Relaxed crystal structures

Fe5Co6Ga (Immm), relaxed in r2SCAN:
{"group": "Immm", "cell": {"a": 4.017, "b": 5.682, "c": 12.067}, "sites": [["Fe", "2a", 0, 0, 0], ["Fe", "4i", 0, 0, 0.3347], ["Fe", "4j", 0.5, 0, 0.167], ["Co", "4h", 0, 0.257, 0.5], ["Co", "8l", 0, 0.2463, 0.1693], ["Ga", "2d", 0.5, 0, 0.5]]}

V2Fe3Pt3 (Pmmm), relaxed in r2SCAN:
{"group": "Pmmm", "cell": {"a": 3.778, "b": 3.819, "c": 7.563}, "sites": [["V", "2q", 0, 0, 0.2413], ["Fe", "1b", 0.5, 0, 0], ["Fe", "1e", 0, 0.5, 0], ["Fe", "1g", 0, 0.5, 0.5], ["Pt", "1d", 0.5, 0, 0.5], ["Pt", "2t", 0.5, 0.5, 0.2427]]}
